Relaxed point defects in ZnN6 (P21/c)

Each is one defect in a periodic cell, named by the atoms that it adds and removes. Nearby atoms may have rearranged, and its site needn't be the most stable one. Unless it was free, the lattice is the bulk crystal's, which may come from another functional.

V in place of one Zn atom (N96VZn15, charge -3, atomic moments summing to 1.8 μB), loosely relaxed in HSE06:
112
Lattice="-6.1083 0 6.7497 -7.6254 0 -6.8129 0 -16.0526 0" pbc="T T T"
N -7.377 -3.857 -5.693
N -7.588 -0.671 -5.389
N -7.309 -4.847 -5.136
N -5.83 -12.822 -4.852
N -9.069 -8.722 -4.662
N -5.699 -8.7 -4.557
N -7.233 -5.899 -4.543
N -7.091 -0.999 -4.377
Zn -5.451 -6.741 -4.227
N -5.748 -11.961 -4.116
Zn -8.879 -6.861 -3.919
Zn -9.007 -10.506 -3.654
N -10.135 -1.562 -3.584
N -6.614 -1.284 -3.359
N -4.405 -14.558 -3.136
N -7.828 -14.035 -2.913
Zn -5.726 -9.332 -2.625
N -5.224 -4.107 -2.551
N -8.632 -4.16 -2.49
N -10.696 -10.497 -2.39
N -7.432 -10.33 -2.35
N -5.487 -7.335 -2.265
N -10.765 -14.986 -2.244
N -4.031 -15.002 -2.153
N -3.972 -10.165 -2.249
N -7.419 -14.644 -2.043
N -8.871 -7.317 -2.033
N -5.094 -3.211 -1.863
N -8.553 -3.228 -1.844
N -10.608 -11.442 -1.646
N -3.964 -11.209 -1.628
N -12.05 -3.246 -1.631
N -7.328 -11.158 -1.468
N -4.986 -6.833 -1.293
N -10.33 -15.457 -1.218
N -8.48 -2.237 -1.151
N -3.641 -15.463 -1.116
N -6.984 -15.283 -1.114
N -11.847 -7.148 -1.145
N -5.015 -2.252 -1.129
N -11.974 -2.166 -1.084
N -1.572 -2.083 -1.053
Zn -6.744 -1.204 -1.051
N -3.968 -12.187 -1.05
N -8.42 -6.878 -1.038
N -10.491 -12.325 -0.933
Zn -10.197 -1.353 -0.71
N -7.213 -11.914 -0.625
Zn -3.348 -1.323 -0.597
N -1.099 -6.299 -0.481
N -4.527 -6.354 -0.365
N -11.47 -6.708 -0.156
V -0.022 -13.52 0.018
N -7.99 -6.485 -0.038
N -2.499 -9.063 0.077
N -9.403 -9.694 0.223
N -5.845 -9.324 0.157
N -12.683 -9.77 0.297
Zn -10.373 -14.654 0.627
Zn -3.42 -14.574 0.778
N -1.705 -13.8 0.767
N -6.419 -3.973 0.822
Zn -6.912 -14.789 0.88
N -10.068 -3.808 0.865
N -6.729 -0.747 1.049
N -12.039 -13.749 1.119
N -8.945 -9.188 1.134
N -5.373 -9.008 1.15
N -1.983 -8.882 1.073
N -3.033 -3.932 1.102
N -8.645 -13.875 1.173
N -5.221 -13.85 1.218
N -12.259 -9.246 1.214
N -10.201 -0.598 1.168
N -3.362 -0.597 1.272
N -1.294 -12.692 1.364
N -6.344 -4.855 1.535
N -9.969 -4.746 1.503
N -5.191 -12.727 1.685
N -2.99 -4.894 1.707
N -8.637 -12.832 1.797
N -6.271 -1.293 2.016
N -5.114 -11.68 2.11
N -8.46 -8.665 2.106
N -1.968 -12.026 2.16
N -4.875 -8.689 2.195
N -9.875 -5.736 2.189
N -9.743 -1.076 2.171
N -6.327 -5.805 2.291
N -2.92 -1.097 2.268
N -8.624 -11.855 2.375
Zn -8.118 -6.729 2.356
N -2.958 -5.921 2.35
Zn -4.689 -6.794 2.841
N -5.841 -1.806 2.943
N -9.317 -1.529 3.127
N -7.082 -14.923 3.463
N -3.546 -14.545 3.604
Zn -8.276 -9.374 4.033
Zn -4.901 -9.795 4.065
N -7.785 -3.971 4.298
N -6.689 -10.309 4.432
N -8.143 -7.292 4.361
N -6.551 -15.142 4.451
N -4.613 -7.624 4.645
N -4.495 -4.257 4.666
N -7.716 -3.064 4.978
N -6.997 -11.419 5.061
N -7.656 -6.779 5.331
N -6.13 -12.243 5.436
N -6.003 -15.335 5.507
Zn -5.995 -1.149 6.282
